Relaxed structures from a DFT study of an adlayer of ScCp on Al/Sc-terminated Al3Sc(111)

They can include metastable forms and reference structures, such as a clean host or a free molecule. Learned potentials proposed many of the starting structures, and made any amorphous part.

A slab (Al48C5H5Sc17), relaxed in rev-vdW-DF2 with the first 32 atoms held:
75
Lattice="11.5808 0 0 -5.7904 10.0292 0 0 0 27.5" pbc="T T F"
Sc 0 0 6
Al 2.895 0 6
Sc 5.79 0 6
Al 8.686 0 6
Al -1.448 2.507 6
Al 1.448 2.507 6
Al 4.343 2.507 6
Al 7.238 2.507 6
Sc -2.895 5.015 6
Al 0 5.015 6
Sc 2.895 5.015 6
Al 5.79 5.015 6
Al -4.343 7.522 6
Al -1.448 7.522 6
Al 1.448 7.522 6
Al 4.343 7.522 6
Al 1.448 0.836 8.364
Al 4.343 0.836 8.364
Al 7.238 0.836 8.364
Al 10.133 0.836 8.364
Sc 0 3.343 8.364
Al 2.895 3.343 8.364
Sc 5.79 3.343 8.364
Al 8.686 3.343 8.364
Al -1.448 5.85 8.364
Al 1.448 5.85 8.364
Al 4.343 5.85 8.364
Al 7.238 5.85 8.364
Sc -2.895 8.358 8.364
Al 0 8.358 8.364
Sc 2.895 8.358 8.364
Al 5.79 8.358 8.364
Sc 2.891 1.677 10.714
Sc 8.681 1.669 10.73
Sc -0.015 6.683 10.7
Al 2.892 6.699 10.743
Sc 5.801 6.681 10.7
Al 0.001 1.706 10.779
Al 5.781 1.707 10.783
Al -1.428 4.16 10.767
Al 1.427 4.167 10.784
Al 4.353 4.167 10.78
Al 7.209 4.158 10.772
Al -2.897 6.722 10.771
Al -4.32 9.19 10.769
Al -1.48 9.188 10.776
Al 1.463 9.185 10.761
Al 4.321 9.184 10.761
Sc 8.684 5.014 13.059
Sc 2.894 5.075 13.136
Al 1.352 7.498 13.094
Al 4.444 7.491 13.102
Sc 0.01 10.026 13.09
Sc 5.782 10.028 13.085
Al 8.681 0.049 13.223
Al -1.422 2.526 13.248
Al -0.023 4.978 13.207
Al 5.804 4.972 13.205
Al -4.302 7.544 13.23
Al -1.483 7.531 13.242
Al 1.442 2.527 13.269
Al 4.347 2.534 13.266
Al 7.215 2.524 13.256
Al -2.901 10.02 13.251
Sc 2.885 8.035 15.34
H 2.897 4.791 15.692
C 2.895 5.731 16.26
H 0.711 6.11 16.566
H 5.078 6.124 16.559
C 1.743 6.384 16.776
C 4.046 6.391 16.773
C 2.179 7.46 17.589
C 3.606 7.465 17.587
H 1.537 8.157 18.127
H 4.245 8.164 18.124

A slab (Al48C5H5Sc17), relaxed in rev-vdW-DF2 with the first 32 atoms held:
75
Lattice="11.5808 0 0 -5.7904 10.0292 0 0 0 27.5" pbc="T T F"
Sc 0 0 6
Al 2.895 0 6
Sc 5.79 0 6
Al 8.686 0 6
Al -1.448 2.507 6
Al 1.448 2.507 6
Al 4.343 2.507 6
Al 7.238 2.507 6
Sc -2.895 5.015 6
Al 0 5.015 6
Sc 2.895 5.015 6
Al 5.79 5.015 6
Al -4.343 7.522 6
Al -1.448 7.522 6
Al 1.448 7.522 6
Al 4.343 7.522 6
Al 1.448 0.836 8.364
Al 4.343 0.836 8.364
Al 7.238 0.836 8.364
Al 10.133 0.836 8.364
Sc 0 3.343 8.364
Al 2.895 3.343 8.364
Sc 5.79 3.343 8.364
Al 8.686 3.343 8.364
Al -1.448 5.85 8.364
Al 1.448 5.85 8.364
Al 4.343 5.85 8.364
Al 7.238 5.85 8.364
Sc -2.895 8.358 8.364
Al 0 8.358 8.364
Sc 2.895 8.358 8.364
Al 5.79 8.358 8.364
Sc 2.894 1.677 10.73
Sc 8.693 1.666 10.703
Al 7.225 4.176 10.743
Sc -0.007 6.688 10.714
Sc 5.786 6.702 10.699
Al 0.002 1.707 10.772
Al 5.787 1.697 10.762
Al -1.433 4.176 10.781
Al 1.412 4.17 10.783
Al 4.357 4.171 10.76
Al -2.895 6.711 10.782
Al 2.883 6.719 10.776
Al -4.318 9.186 10.767
Al -1.477 9.176 10.778
Al 1.461 9.176 10.769
Al 4.31 9.178 10.771
Sc -0.002 0.004 13.059
Sc 5.786 0.01 13.085
Al 7.314 2.439 13.112
Sc 2.902 5.008 13.09
Sc 8.632 4.989 13.134
Al 5.762 5.11 13.09
Al -1.407 2.519 13.211
Al 4.295 2.487 13.22
Al 4.316 7.549 13.241
Al -4.324 7.562 13.204
Al -2.9 9.999 13.247
Al 2.895 9.985 13.231
Al 1.42 2.52 13.256
Al -0.023 4.999 13.267
Al -1.469 7.518 13.269
Al 1.451 7.533 13.252
Sc 6.04 3.522 15.343
H -2.738 5.136 15.723
C 8.012 4.694 16.287
H 6.59 6.41 16.492
H 8.742 2.614 16.677
C 6.858 5.386 16.744
C 7.993 3.385 16.843
C 6.818 3.261 17.627
C 6.115 4.501 17.565
H 5.176 4.731 18.067
H 6.513 2.379 18.187

A slab (Al48C5H5Sc17), relaxed in rev-vdW-DF2 with the first 32 atoms held:
75
Lattice="11.5808 0 0 -5.7904 10.0292 0 0 0 27.5" pbc="T T F"
Sc 0 0 6
Al 2.895 0 6
Sc 5.79 0 6
Al 8.686 0 6
Al -1.448 2.507 6
Al 1.448 2.507 6
Al 4.343 2.507 6
Al 7.238 2.507 6
Sc -2.895 5.015 6
Al 0 5.015 6
Sc 2.895 5.015 6
Al 5.79 5.015 6
Al -4.343 7.522 6
Al -1.448 7.522 6
Al 1.448 7.522 6
Al 4.343 7.522 6
Al 1.448 0.836 8.364
Al 4.343 0.836 8.364
Al 7.238 0.836 8.364
Al 10.133 0.836 8.364
Sc 0 3.343 8.364
Al 2.895 3.343 8.364
Sc 5.79 3.343 8.364
Al 8.686 3.343 8.364
Al -1.448 5.85 8.364
Al 1.448 5.85 8.364
Al 4.343 5.85 8.364
Al 7.238 5.85 8.364
Sc -2.895 8.358 8.364
Al 0 8.358 8.364
Sc 2.895 8.358 8.364
Al 5.79 8.358 8.364
Sc 2.892 1.677 10.715
Sc 8.682 1.671 10.729
Sc -0.013 6.684 10.703
Al 2.892 6.7 10.744
Sc 5.801 6.682 10.701
Al 0.001 1.706 10.778
Al 5.782 1.707 10.783
Al -1.426 4.162 10.768
Al 1.427 4.167 10.784
Al 4.354 4.167 10.78
Al 7.21 4.159 10.772
Al -2.896 6.722 10.771
Al -4.319 9.19 10.769
Al -1.479 9.188 10.776
Al 1.463 9.185 10.762
Al 4.321 9.184 10.76
Sc -2.896 5.015 13.059
Sc 2.895 5.072 13.13
Al 1.356 7.497 13.106
Al 4.443 7.491 13.105
Sc 0.012 10.026 13.09
Sc 5.782 10.028 13.085
Al 8.682 0.056 13.215
Al -1.421 2.528 13.246
Al -0.019 4.979 13.215
Al 5.804 4.972 13.206
Al -4.301 7.544 13.231
Al -1.481 7.532 13.243
Al 1.443 2.527 13.27
Al 4.348 2.534 13.266
Al 7.216 2.525 13.255
Al -2.901 10.02 13.252
Sc 2.901 8.076 15.346
H 2.908 4.858 15.779
C 2.934 5.802 16.335
H 5.128 6.189 16.546
H 0.764 6.209 16.701
C 4.105 6.47 16.786
C 1.804 6.479 16.869
C 2.275 7.576 17.636
C 3.7 7.57 17.584
H 4.363 8.28 18.077
H 1.657 8.29 18.178

A slab (Al48C5H5Sc17), relaxed in rev-vdW-DF2 with the first 32 atoms held:
75
Lattice="11.5808 0 0 -5.7904 10.0292 0 0 0 27.5" pbc="T T F"
Sc 0 0 6
Al 2.895 0 6
Sc 5.79 0 6
Al 8.686 0 6
Al -1.448 2.507 6
Al 1.448 2.507 6
Al 4.343 2.507 6
Al 7.238 2.507 6
Sc -2.895 5.015 6
Al 0 5.015 6
Sc 2.895 5.015 6
Al 5.79 5.015 6
Al -4.343 7.522 6
Al -1.448 7.522 6
Al 1.448 7.522 6
Al 4.343 7.522 6
Al 1.448 0.836 8.364
Al 4.343 0.836 8.364
Al 7.238 0.836 8.364
Al 10.133 0.836 8.364
Sc 0 3.343 8.364
Al 2.895 3.343 8.364
Sc 5.79 3.343 8.364
Al 8.686 3.343 8.364
Al -1.448 5.85 8.364
Al 1.448 5.85 8.364
Al 4.343 5.85 8.364
Al 7.238 5.85 8.364
Sc -2.895 8.358 8.364
Al 0 8.358 8.364
Sc 2.895 8.358 8.364
Al 5.79 8.358 8.364
Al -0.003 1.685 10.744
Sc 2.906 1.667 10.701
Sc 8.673 1.669 10.703
Sc -0.004 6.685 10.729
Sc 5.787 6.692 10.714
Al 5.79 1.708 10.771
Al -1.432 4.17 10.762
Al 1.426 4.17 10.76
Al 4.366 4.176 10.769
Al 7.206 4.173 10.776
Al -2.904 6.721 10.783
Al 2.897 6.721 10.778
Al -4.331 9.182 10.78
Al -1.476 9.174 10.772
Al 1.469 9.177 10.768
Al 4.322 9.181 10.783
Sc 5.789 0.001 13.06
Sc -0.001 0.058 13.131
Al 1.548 2.476 13.105
Al 10.042 2.484 13.105
Sc -2.884 5.012 13.09
Sc 2.886 5.013 13.085
Al 4.384 2.53 13.231
Al 7.204 2.518 13.243
Al -0.003 5.071 13.215
Al 1.474 7.543 13.247
Al -2.882 9.987 13.206
Al 2.875 9.994 13.213
Al 5.785 5.006 13.252
Al -4.338 7.549 13.266
Al -1.47 7.54 13.255
Al 4.338 7.542 13.269
Sc 0.004 3.061 15.345
H 5.711 9.87 15.769
C -0.023 0.783 16.326
H 2.182 1.106 16.533
H 9.401 1.251 16.7
C 1.168 1.415 16.777
C 10.449 1.491 16.866
C 0.797 2.524 17.579
C -0.627 2.57 17.636
H 1.481 3.213 18.072
H -1.223 3.3 18.182

A slab (Al48C5H5Sc17), relaxed in rev-vdW-DF2 with the first 32 atoms held:
75
Lattice="11.5808 0 0 -5.7904 10.0292 0 0 0 27.5" pbc="T T F"
Sc 0 0 6
Al 2.895 0 6
Sc 5.79 0 6
Al 8.686 0 6
Al -1.448 2.507 6
Al 1.448 2.507 6
Al 4.343 2.507 6
Al 7.238 2.507 6
Sc -2.895 5.015 6
Al 0 5.015 6
Sc 2.895 5.015 6
Al 5.79 5.015 6
Al -4.343 7.522 6
Al -1.448 7.522 6
Al 1.448 7.522 6
Al 4.343 7.522 6
Al 1.448 0.836 8.364
Al 4.343 0.836 8.364
Al 7.238 0.836 8.364
Al 10.133 0.836 8.364
Sc 0 3.343 8.364
Al 2.895 3.343 8.364
Sc 5.79 3.343 8.364
Al 8.686 3.343 8.364
Al -1.448 5.85 8.364
Al 1.448 5.85 8.364
Al 4.343 5.85 8.364
Al 7.238 5.85 8.364
Sc -2.895 8.358 8.364
Al 0 8.358 8.364
Sc 2.895 8.358 8.364
Al 5.79 8.358 8.364
Sc 2.89 1.669 10.731
Sc 8.681 1.677 10.714
Al -2.899 6.699 10.743
Sc 0.01 6.681 10.701
Sc 5.775 6.682 10.7
Al -0.009 1.706 10.783
Al 5.791 1.706 10.779
Al -1.437 4.167 10.781
Al 1.419 4.158 10.772
Al 4.362 4.16 10.767
Al 7.217 4.167 10.783
Al 2.893 6.722 10.771
Al -4.328 9.184 10.761
Al -1.47 9.184 10.761
Al 1.47 9.19 10.769
Al 4.31 9.187 10.775
Sc 2.893 5.014 13.059
Sc -2.897 5.075 13.137
Al -1.347 7.491 13.104
Al 7.142 7.498 13.092
Sc -5.781 10.026 13.09
Sc -0.009 10.028 13.085
Al 2.89 0.047 13.225
Al 4.367 2.526 13.248
Al 0.014 4.972 13.205
Al 5.767 4.978 13.205
Al 1.487 7.543 13.231
Al 4.307 7.531 13.242
Al -1.444 2.534 13.266
Al 1.424 2.523 13.257
Al 7.232 2.527 13.269
Al 2.889 10.02 13.251
Sc -2.911 8.029 15.341
H 8.704 4.782 15.682
C -2.896 5.721 16.252
H 6.493 6.079 16.529
H -0.721 6.132 16.584
C -1.759 6.389 16.784
C 7.519 6.361 16.755
C -3.647 7.437 17.578
C -2.221 7.454 17.597
H -4.303 8.124 18.111
H -1.596 8.156 18.148

A slab (Al48C10H10Sc18), relaxed in rev-vdW-DF2 with the first 32 atoms held:
86
Lattice="11.5808 0 0 -5.7904 10.0292 0 0 0 27.5" pbc="T T F"
Sc 0 0 6
Al 2.895 0 6
Sc 5.79 0 6
Al 8.686 0 6
Al -1.448 2.507 6
Al 1.448 2.507 6
Al 4.343 2.507 6
Al 7.238 2.507 6
Sc -2.895 5.015 6
Al 0 5.015 6
Sc 2.895 5.015 6
Al 5.79 5.015 6
Al -4.343 7.522 6
Al -1.448 7.522 6
Al 1.448 7.522 6
Al 4.343 7.522 6
Al 1.448 0.836 8.364
Al 4.343 0.836 8.364
Al 7.238 0.836 8.364
Al 10.133 0.836 8.364
Sc 0 3.343 8.364
Al 2.895 3.343 8.364
Sc 5.79 3.343 8.364
Al 8.686 3.343 8.364
Al -1.448 5.85 8.364
Al 1.448 5.85 8.364
Al 4.343 5.85 8.364
Al 7.238 5.85 8.364
Sc -2.895 8.358 8.364
Al 0 8.358 8.364
Sc 2.895 8.358 8.364
Al 5.79 8.358 8.364
Sc 2.891 1.67 10.709
Sc 8.683 1.668 10.734
Sc -0.008 6.689 10.698
Al 2.891 6.707 10.742
Sc 5.797 6.688 10.697
Al 0.014 1.685 10.76
Al 5.77 1.687 10.766
Al -1.433 4.181 10.764
Al 1.42 4.162 10.779
Al 4.362 4.162 10.774
Al 7.217 4.18 10.766
Al -2.897 6.706 10.808
Al -4.322 9.188 10.79
Al -1.477 9.187 10.8
Al 1.448 9.185 10.755
Al 4.338 9.186 10.752
Sc 5.824 0.005 13.138
Sc 11.549 0.009 13.135
Al -1.295 2.58 13.075
Al 7.085 2.578 13.073
Sc 2.895 5.054 13.094
Al 1.371 7.486 13.12
Al 4.418 7.487 13.114
Al 2.893 10.004 13.14
Al 0.012 5.022 13.23
Al 5.771 5.018 13.21
Sc 8.686 4.952 13.153
Al 1.483 2.526 13.264
Al 4.311 2.532 13.27
Al -4.309 7.525 13.255
Al -1.477 7.514 13.266
Al -2.9 10.011 13.272
Sc 8.69 1.946 15.266
Sc 2.888 8.213 15.37
H -2.865 5.152 15.787
C 8.691 4.195 16.322
H 2.96 5.197 16.338
H -0.716 3.76 16.637
H 6.497 3.813 16.558
H 5.25 6.588 16.669
C -1.757 3.498 16.823
C 7.524 3.526 16.78
C 3.048 6.191 16.776
C 4.255 6.916 16.965
H 0.926 6.698 17.282
C 1.979 6.975 17.288
C 7.933 2.407 17.547
C 9.358 2.39 17.575
C 3.933 8.151 17.586
C 2.524 8.187 17.787
H 4.642 8.927 17.866
H 7.272 1.696 18.04
H 9.981 1.662 18.093
H 1.963 8.995 18.255

A slab (Al48C10H10Sc18), relaxed in rev-vdW-DF2 with the first 32 atoms held:
86
Lattice="11.5808 0 0 -5.7904 10.0292 0 0 0 27.5" pbc="T T F"
Sc 0 0 6
Al 2.895 0 6
Sc 5.79 0 6
Al 8.686 0 6
Al -1.448 2.507 6
Al 1.448 2.507 6
Al 4.343 2.507 6
Al 7.238 2.507 6
Sc -2.895 5.015 6
Al 0 5.015 6
Sc 2.895 5.015 6
Al 5.79 5.015 6
Al -4.343 7.522 6
Al -1.448 7.522 6
Al 1.448 7.522 6
Al 4.343 7.522 6
Al 1.448 0.836 8.364
Al 4.343 0.836 8.364
Al 7.238 0.836 8.364
Al 10.133 0.836 8.364
Sc 0 3.343 8.364
Al 2.895 3.343 8.364
Sc 5.79 3.343 8.364
Al 8.686 3.343 8.364
Al -1.448 5.85 8.364
Al 1.448 5.85 8.364
Al 4.343 5.85 8.364
Al 7.238 5.85 8.364
Sc -2.895 8.358 8.364
Al 0 8.358 8.364
Sc 2.895 8.358 8.364
Al 5.79 8.358 8.364
Sc 2.89 1.668 10.71
Sc 8.683 1.669 10.729
Sc -0.007 6.692 10.701
Al 2.891 6.71 10.743
Sc 5.795 6.687 10.7
Al 0.014 1.681 10.758
Al 5.769 1.687 10.765
Al -1.433 4.182 10.763
Al 1.419 4.161 10.776
Al 4.363 4.161 10.773
Al 7.218 4.18 10.766
Al -2.899 6.704 10.808
Al -4.324 9.185 10.793
Al -1.48 9.186 10.797
Al 1.449 9.187 10.756
Al 4.338 9.185 10.75
Sc 5.818 0.002 13.134
Sc 11.542 0.005 13.139
Al -1.296 2.578 13.064
Al 7.081 2.576 13.076
Sc 2.892 5.045 13.081
Al 1.386 7.494 13.127
Al 4.414 7.479 13.126
Al 2.888 10.028 13.139
Sc 8.681 4.948 13.16
Al 0.012 5.021 13.221
Al 5.763 5.019 13.218
Al 1.479 2.521 13.263
Al 4.308 2.525 13.268
Al -4.317 7.522 13.26
Al -1.486 7.515 13.252
Al -2.905 10.008 13.275
Sc 8.701 1.992 15.272
Sc 2.893 8.289 15.373
H -2.985 5.241 15.662
C 8.645 4.294 16.219
H -0.733 3.98 16.469
H 0.178 7.088 16.455
H 6.484 3.827 16.562
C -1.752 3.677 16.707
C 7.53 3.596 16.757
H 2.387 5.597 16.889
C 1.117 7.442 16.875
C 2.281 6.66 17.103
H 0.7 9.608 17.241
C 1.397 8.773 17.282
C 9.448 2.586 17.524
C 8.022 2.537 17.558
C 3.279 7.507 17.655
C 2.734 8.815 17.766
H 4.286 7.207 17.94
H 10.129 1.917 18.048
H 7.418 1.823 18.115
H 3.244 9.684 18.173

A slab (Al48C10H10Sc18), relaxed in rev-vdW-DF2 with the first 32 atoms held:
86
Lattice="11.5808 0 0 -5.7904 10.0292 0 0 0 27.5" pbc="T T F"
Sc 0 0 6
Al 2.895 0 6
Sc 5.79 0 6
Al 8.686 0 6
Al -1.448 2.507 6
Al 1.448 2.507 6
Al 4.343 2.507 6
Al 7.238 2.507 6
Sc -2.895 5.015 6
Al 0 5.015 6
Sc 2.895 5.015 6
Al 5.79 5.015 6
Al -4.343 7.522 6
Al -1.448 7.522 6
Al 1.448 7.522 6
Al 4.343 7.522 6
Al 1.448 0.836 8.364
Al 4.343 0.836 8.364
Al 7.238 0.836 8.364
Al 10.133 0.836 8.364
Sc 0 3.343 8.364
Al 2.895 3.343 8.364
Sc 5.79 3.343 8.364
Al 8.686 3.343 8.364
Al -1.448 5.85 8.364
Al 1.448 5.85 8.364
Al 4.343 5.85 8.364
Al 7.238 5.85 8.364
Sc -2.895 8.358 8.364
Al 0 8.358 8.364
Sc 2.895 8.358 8.364
Al 5.79 8.358 8.364
Sc 2.892 1.67 10.709
Sc 8.683 1.667 10.735
Sc -0.008 6.689 10.697
Al 2.892 6.705 10.741
Sc 5.799 6.687 10.694
Al 0.015 1.685 10.76
Al 5.77 1.688 10.768
Al -1.432 4.18 10.763
Al 1.422 4.163 10.78
Al 4.362 4.162 10.775
Al 7.218 4.178 10.767
Al -2.896 6.706 10.806
Al -4.322 9.188 10.79
Al -1.476 9.187 10.799
Al 1.448 9.185 10.755
Al 4.34 9.185 10.751
Sc 5.824 0.006 13.138
Sc 11.549 0.009 13.136
Al -1.294 2.58 13.073
Al 7.089 2.577 13.081
Sc 8.687 4.953 13.149
Sc 2.897 5.058 13.098
Al 1.37 7.487 13.115
Al 4.425 7.484 13.106
Al 2.894 9.992 13.136
Al 0.011 5.021 13.227
Al 5.775 5.017 13.211
Al 1.484 2.527 13.266
Al 4.312 2.533 13.27
Al -4.308 7.524 13.256
Al -1.478 7.515 13.265
Al -2.9 10.011 13.271
Sc 8.706 1.918 15.263
Sc 2.898 8.185 15.363
H -2.915 5.105 15.835
H 2.989 5.118 16.204
C 8.692 4.144 16.363
H -0.693 3.764 16.585
H 6.52 3.693 16.671
C 3.01 6.098 16.683
C -1.718 3.47 16.806
H 5.199 6.563 16.762
C 7.562 3.433 16.85
H 0.84 6.52 17.044
C 4.175 6.848 16.996
C 1.88 6.825 17.145
C 8.033 2.313 17.582
C 9.458 2.336 17.554
C 3.767 8.043 17.645
C 2.346 8.029 17.737
H 10.121 1.617 18.031
H 4.426 8.826 18.014
H 7.412 1.574 18.086
H 1.725 8.798 18.192

A slab (Al48C10H10Sc18), relaxed in rev-vdW-DF2 with the first 32 atoms held:
86
Lattice="11.5808 0 0 -5.7904 10.0292 0 0 0 27.5" pbc="T T F"
Sc 0 0 6
Al 2.895 0 6
Sc 5.79 0 6
Al 8.686 0 6
Al -1.448 2.507 6
Al 1.448 2.507 6
Al 4.343 2.507 6
Al 7.238 2.507 6
Sc -2.895 5.015 6
Al 0 5.015 6
Sc 2.895 5.015 6
Al 5.79 5.015 6
Al -4.343 7.522 6
Al -1.448 7.522 6
Al 1.448 7.522 6
Al 4.343 7.522 6
Al 1.448 0.836 8.364
Al 4.343 0.836 8.364
Al 7.238 0.836 8.364
Al 10.133 0.836 8.364
Sc 0 3.343 8.364
Al 2.895 3.343 8.364
Sc 5.79 3.343 8.364
Al 8.686 3.343 8.364
Al -1.448 5.85 8.364
Al 1.448 5.85 8.364
Al 4.343 5.85 8.364
Al 7.238 5.85 8.364
Sc -2.895 8.358 8.364
Al 0 8.358 8.364
Sc 2.895 8.358 8.364
Al 5.79 8.358 8.364
Sc 2.894 1.676 10.699
Sc 8.677 1.665 10.747
Sc -0.017 6.688 10.69
Al 2.895 6.711 10.746
Sc 5.799 6.685 10.703
Al 0.006 1.69 10.763
Al 5.774 1.698 10.787
Al -1.434 4.175 10.757
Al 1.432 4.169 10.766
Al 4.358 4.168 10.773
Al 7.211 4.172 10.777
Al -2.902 6.719 10.79
Al -4.328 9.197 10.795
Al -1.479 9.196 10.798
Al 1.439 9.182 10.752
Al 4.338 9.182 10.75
Sc 5.82 0.013 13.149
Al -1.324 2.606 13.101
Sc 8.683 4.997 13.102
Sc 2.891 5.076 13.12
Al 1.348 7.494 13.091
Al 4.453 7.468 13.141
Al 2.868 9.869 13.07
Sc 11.52 0.034 13.152
Al 1.484 2.545 13.207
Al 7.134 2.573 13.183
Al -0.008 5.015 13.166
Al 5.786 5.005 13.217
Al -1.494 7.54 13.247
Al 2.878 0.007 13.269
Al 4.317 2.541 13.264
Al -4.317 7.555 13.259
Sc 8.879 1.519 15.233
Sc 2.876 8.052 15.419
H 2.541 4.762 15.501
H 0.449 0.925 15.806
H 0.338 6.24 16.027
C 2.506 5.675 16.114
C -0.495 1.054 16.341
C 1.327 6.396 16.455
H -0.545 3.258 16.699
H 4.673 8.981 16.687
C 10.207 0.015 16.755
C -0.997 2.279 16.846
H 4.602 5.817 16.879
C 3.574 6.173 16.907
C 1.671 7.351 17.442
C 9.158 0.6 17.526
C 9.391 2.001 17.569
C 3.06 7.206 17.729
H 0.984 8.052 17.913
H 8.349 0.073 18.025
H 8.768 2.732 18.082
H 3.624 7.775 18.465

A slab (Al48C15H15Sc19), relaxed in rev-vdW-DF2 with the first 32 atoms held:
97
Lattice="11.5808 0 0 -5.7904 10.0292 0 0 0 27.5" pbc="T T F"
Sc 0 0 6
Al 2.895 0 6
Sc 5.79 0 6
Al 8.686 0 6
Al -1.448 2.507 6
Al 1.448 2.507 6
Al 4.343 2.507 6
Al 7.238 2.507 6
Sc -2.895 5.015 6
Al 0 5.015 6
Sc 2.895 5.015 6
Al 5.79 5.015 6
Al -4.343 7.522 6
Al -1.448 7.522 6
Al 1.448 7.522 6
Al 4.343 7.522 6
Al 1.448 0.836 8.364
Al 4.343 0.836 8.364
Al 7.238 0.836 8.364
Al 10.133 0.836 8.364
Sc 0 3.343 8.364
Al 2.895 3.343 8.364
Sc 5.79 3.343 8.364
Al 8.686 3.343 8.364
Al -1.448 5.85 8.364
Al 1.448 5.85 8.364
Al 4.343 5.85 8.364
Al 7.238 5.85 8.364
Sc -2.895 8.358 8.364
Al 0 8.358 8.364
Sc 2.895 8.358 8.364
Al 5.79 8.358 8.364
Sc 2.891 1.675 10.708
Sc 8.683 1.668 10.738
Sc -0.001 6.686 10.703
Al 2.892 6.703 10.74
Sc 5.797 6.686 10.697
Al 4.339 9.196 10.75
Al 0.006 1.684 10.769
Al 5.777 1.684 10.77
Al -1.433 4.173 10.772
Al 1.422 4.163 10.778
Al 4.365 4.161 10.775
Al 7.222 4.174 10.77
Al -2.897 6.691 10.782
Al -4.33 9.195 10.774
Al -1.462 9.197 10.775
Al 1.45 9.192 10.757
Al -1.31 2.576 13.102
Al 7.091 2.577 13.088
Sc 2.895 5.056 13.098
Al 1.406 7.487 13.11
Al 4.39 7.485 13.074
Al 2.892 9.99 13.139
Al 2.891 0.092 13.165
Al 1.468 2.548 13.242
Al 0.021 5.005 13.224
Al 5.767 5.009 13.211
Sc 8.685 4.977 13.179
Al -1.39 7.464 13.153
Al 7.185 7.471 13.161
Sc 0.013 10.023 13.176
Sc 5.774 10.023 13.17
Al 4.32 2.549 13.255
Sc 8.671 1.875 15.28
Sc 2.941 8.205 15.367
Sc -2.879 8.394 15.37
H -2.804 5.013 15.932
H 2.883 5.174 16.292
C 8.706 4.055 16.459
H 6.496 3.73 16.614
H 5.238 6.453 16.605
C 3.024 6.156 16.746
H 3.531 1.119 16.757
H -0.724 3.536 16.801
C 7.507 3.403 16.852
C 4.266 6.822 16.93
C -1.776 3.3 16.953
C 3.362 0.092 17.076
H -0.365 9.248 17.057
C -1.433 9.119 17.232
H 1.142 0.019 17.34
H 0.936 6.746 17.288
C 2 6.979 17.284
C -3.686 9.539 17.383
C 7.862 2.235 17.575
C 9.284 2.172 17.638
C -2.076 7.918 17.638
C 4.008 8.061 17.573
C -3.47 8.177 17.734
H -1.592 6.963 17.844
C 2.604 8.159 17.794
H 4.752 8.803 17.856
H 7.166 1.525 18.018
H -4.233 7.458 18.028
H 9.869 1.403 18.14
H 2.091 8.982 18.288

A slab (Al48C15H15Sc19), relaxed in rev-vdW-DF2 with the first 32 atoms held:
97
Lattice="11.5808 0 0 -5.7904 10.0292 0 0 0 27.5" pbc="T T F"
Sc 0 0 6
Al 2.895 0 6
Sc 5.79 0 6
Al 8.686 0 6
Al -1.448 2.507 6
Al 1.448 2.507 6
Al 4.343 2.507 6
Al 7.238 2.507 6
Sc -2.895 5.015 6
Al 0 5.015 6
Sc 2.895 5.015 6
Al 5.79 5.015 6
Al -4.343 7.522 6
Al -1.448 7.522 6
Al 1.448 7.522 6
Al 4.343 7.522 6
Al 1.448 0.836 8.364
Al 4.343 0.836 8.364
Al 7.238 0.836 8.364
Al 10.133 0.836 8.364
Sc 0 3.343 8.364
Al 2.895 3.343 8.364
Sc 5.79 3.343 8.364
Al 8.686 3.343 8.364
Al -1.448 5.85 8.364
Al 1.448 5.85 8.364
Al 4.343 5.85 8.364
Al 7.238 5.85 8.364
Sc -2.895 8.358 8.364
Al 0 8.358 8.364
Sc 2.895 8.358 8.364
Al 5.79 8.358 8.364
Sc 2.891 1.678 10.705
Sc 8.683 1.668 10.738
Sc -0.002 6.689 10.706
Al 2.891 6.704 10.74
Sc 5.797 6.687 10.695
Al 4.339 9.197 10.748
Al 0.008 1.684 10.766
Al 5.777 1.685 10.77
Al -1.434 4.176 10.77
Al 1.422 4.165 10.779
Al 4.365 4.162 10.775
Al 7.222 4.174 10.77
Al -2.897 6.691 10.786
Al -4.33 9.195 10.771
Al -1.463 9.197 10.774
Al 1.45 9.193 10.76
Al -1.303 2.579 13.09
Al 7.09 2.573 13.089
Sc 2.895 5.06 13.101
Al 1.406 7.492 13.118
Al 4.392 7.487 13.066
Al 2.889 9.991 13.144
Al 2.887 0.096 13.151
Al 1.47 2.551 13.241
Al 4.319 2.551 13.25
Al 0.021 5.008 13.223
Al 5.767 5.009 13.207
Sc 8.683 4.972 13.185
Al -1.398 7.466 13.166
Al 7.183 7.468 13.159
Sc 0.007 10.023 13.177
Sc 5.773 10.025 13.169
Sc 8.693 1.897 15.273
Sc 2.969 8.194 15.369
Sc -2.904 8.434 15.369
H 8.647 5.064 15.848
H 2.958 5.125 16.205
C 8.644 4.11 16.39
H 3.656 1.174 16.65
H 6.457 3.677 16.6
H -0.756 3.713 16.701
C 3.039 6.1 16.688
H 5.245 6.47 16.685
C 7.488 3.408 16.826
C -1.791 3.428 16.881
H -0.27 9.265 16.861
C 3.485 0.159 17.001
C 4.245 6.799 16.963
H 0.904 6.609 17.121
C -1.325 9.166 17.113
C 1.958 6.873 17.19
H 1.286 0.145 17.416
C -3.554 9.642 17.402
C 7.918 2.281 17.571
C 9.343 2.294 17.606
C -1.966 7.989 17.588
C 3.91 8.007 17.627
H -1.492 7.028 17.782
C 2.493 8.054 17.769
C -3.345 8.283 17.768
H 7.27 1.546 18.047
H 4.613 8.761 17.977
H 9.977 1.569 18.113
H -4.104 7.589 18.128
H 1.923 8.843 18.257
